Relaxed structures: PtSe2 on PdSe2

In the stack, the two sheets are strained by up to about 3% to share a cell.

The stack (Pd12Pt17Se58), relaxed in r2SCAN+rVV10:
87
Lattice="13.1451 0 0 -5.6251 15.1591 0 0 0 21.4292" pbc="T T F"
Se 6.202 0.859 7.013
Se 9.574 1.021 6.981
Se 0.882 3.397 6.969
Se 4.269 3.548 7.007
Se 8.715 5.916 6.986
Se -1.051 6.081 6.999
Se 3.397 8.434 7.02
Se 6.774 8.608 7.004
Se -1.928 10.954 7.017
Se 1.455 11.131 7.009
Se 5.898 13.479 7.024
Se -3.878 13.654 6.98
Pd 3.913 1.264 7.776
Pd 7.83 2.524 7.779
Pd -1.4 3.799 7.769
Pd 2.509 5.047 7.772
Pd 6.43 6.323 7.772
Pd -2.805 7.575 7.773
Pd 1.106 8.842 7.776
Pd 5.019 10.103 7.786
Pd -4.216 11.369 7.777
Pd -0.314 12.626 7.773
Pd 3.611 13.896 7.778
Pd 7.516 15.155 7.766
Se 11.374 1.507 8.486
Se 1.61 1.692 8.468
Se 6.072 4.035 8.52
Se 9.449 4.223 8.502
Se 0.747 6.544 8.52
Se 4.131 6.729 8.522
Se 8.582 9.073 8.514
Se -1.184 9.252 8.519
Se 3.253 11.605 8.537
Se 6.641 11.778 8.528
Se -2.094 14.125 8.515
Se 1.304 14.301 8.498
Se 9.882 7.016 11.747
Se 11.435 0.763 11.799
Se 1.823 1.657 11.807
Se 5.344 2.545 11.773
Se 8.877 3.434 11.781
Se -0.726 4.337 11.751
Se 2.809 5.229 11.755
Se 6.35 6.128 11.752
Se 0.268 7.922 11.767
Se 3.803 8.809 11.753
Se 7.33 9.703 11.768
Se -2.274 10.595 11.76
Se 1.258 11.477 11.759
Se 4.797 12.373 11.771
Se -4.807 13.265 11.763
Se -1.255 14.159 11.789
Se 2.278 15.051 11.784
Pt 0.314 0.164 13.125
Pt 3.852 1.058 13.126
Pt 7.378 1.951 13.116
Pt 10.918 2.843 13.104
Pt 1.306 3.739 13.101
Pt 4.843 4.628 13.09
Pt 8.378 5.52 13.09
Pt -1.234 6.412 13.087
Pt 2.303 7.305 13.089
Pt 5.833 8.197 13.092
Pt 9.371 9.087 13.088
Pt -0.242 9.983 13.099
Pt 3.294 10.87 13.095
Pt 6.832 11.764 13.101
Pt -2.776 12.655 13.099
Pt 0.766 13.545 13.107
Pt 4.295 14.435 13.119
Se 9.414 1.35 14.444
Se -0.196 2.243 14.441
Se 3.34 3.14 14.436
Se 6.871 4.03 14.432
Se 10.409 4.918 14.425
Se 0.796 5.812 14.425
Se 4.333 6.695 14.423
Se 7.868 7.587 14.421
Se -1.746 8.476 14.425
Se 1.792 9.37 14.426
Se 5.325 10.263 14.428
Se 8.866 11.154 14.426
Se -0.745 12.052 14.434
Se 2.792 12.932 14.444
Se 5.885 0.446 14.453
Se 6.328 13.823 14.451
Se -3.278 14.713 14.454
